Relaxed structures: Im-3m Li(111) on P63/mmc Cr2AlC(0001)

1 cell of Li(111) on 3 of Cr2AlC(0001), with [1-10] along [1-100]; the film is strained by −0.4% and −0.4% in the plane and +0.3% along its normal. The learned potential PET-MAD placed the film on the substrate, for up to three pairs of terminations. DFT then relaxed up to 6 Å on each side of the interface, with the rest of the substrate held and the rest of the film rigid, and the same atoms of each slab alone.

The interface (Al6C6Cr12Li12), relaxed in r2SCAN+rVV10:
36
Lattice="0 4.8917 0 -4.2363 -2.4459 0 0 0 35.84" pbc="T T F"
Al -1.417 -0.809 6.539
Al -2.829 1.637 6.539
Al -0.005 1.637 6.539
Cr -2.824 -1.628 8.715
Cr -1.412 0.818 8.715
Cr 0 3.264 8.715
C -2.824 0.004 9.773
C 0 0.004 9.773
C -1.412 2.45 9.773
Cr -4.235 -0.813 10.854
Cr -1.411 -0.813 10.854
Cr -2.823 1.633 10.854
Al -4.23 0.817 12.929
Al -1.405 0.817 12.928
Al -2.817 3.263 12.929
Cr -4.224 -0.813 15.015
Cr -2.815 1.632 15.014
Cr -1.402 4.08 15.015
C -2.814 -0.001 16.102
C -4.226 2.449 16.097
C -1.396 2.45 16.088
Cr -4.224 0.819 17.122
Cr -1.403 0.824 17.113
Cr -2.804 3.252 17.119
Li -4.201 -0.841 19.355
Li -1.463 -0.73 19.395
Li -2.877 1.59 19.461
Li -1.174 2.608 21.628
Li -4.002 -2.271 22.169
Li -2.585 0.168 23.018
Li -1.166 2.614 24.381
Li -3.984 -2.278 25.256
Li -2.571 0.169 26.389
Li -1.162 2.612 27.414
Li -3.983 -2.275 28.076
Li -2.569 0.17 29.43

The strained slab of Im-3m Li(111) alone (Li12), relaxed in r2SCAN+rVV10:
12
Lattice="0 4.8917 0 -4.2363 -2.4459 0 0 0 25.6" pbc="T T F"
Li -1.17 2.619 7.181
Li -3.99 -2.271 8.429
Li -2.576 0.174 9.131
Li -1.158 2.618 10.239
Li -3.971 -2.269 11.313
Li -2.551 0.178 12.228
Li -1.131 2.626 13.316
Li -3.949 -2.266 14.19
Li -2.535 0.181 15.324
Li -1.126 2.624 16.349
Li -3.947 -2.263 17.011
Li -2.534 0.182 18.364

The interface (Al6C6Cr12Li12), relaxed in r2SCAN+rVV10:
36
Lattice="0 4.8917 0 -4.2363 -2.4459 0 0 0 35.84" pbc="T T F"
Cr -4.234 -0.815 6.577
Cr -2.822 1.631 6.577
Cr -1.41 4.077 6.577
C -4.235 -2.445 7.588
C -2.823 0.001 7.588
C -1.411 2.447 7.588
Cr -4.232 0.817 8.682
Cr -1.408 0.816 8.682
Cr -2.82 3.262 8.682
Al -1.412 -0.815 10.781
Al -2.824 1.631 10.781
Al 0 1.631 10.781
Cr -2.825 -1.63 12.857
Cr -1.412 0.816 12.857
Cr -0.001 3.262 12.857
C -2.825 0.001 13.926
C -0.001 0.001 13.925
C -1.413 2.447 13.927
Cr -1.415 -0.813 14.987
Cr -2.827 1.632 14.986
Cr -0.002 1.632 14.986
Al -4.234 0.819 17.073
Al -1.403 0.812 17.073
Al -2.824 3.254 17.073
Li -0.036 1.587 19.312
Li -2.844 1.684 19.316
Li -1.35 4.062 19.311
Li -2.808 -0.015 21.548
Li -1.393 2.437 22.044
Li -4.221 2.432 22.92
Li -2.81 -0.013 24.316
Li -1.392 2.432 25.191
Li -4.215 2.433 26.324
Li -2.806 -0.016 27.349
Li -1.391 2.436 28.011
Li -4.213 2.434 29.365
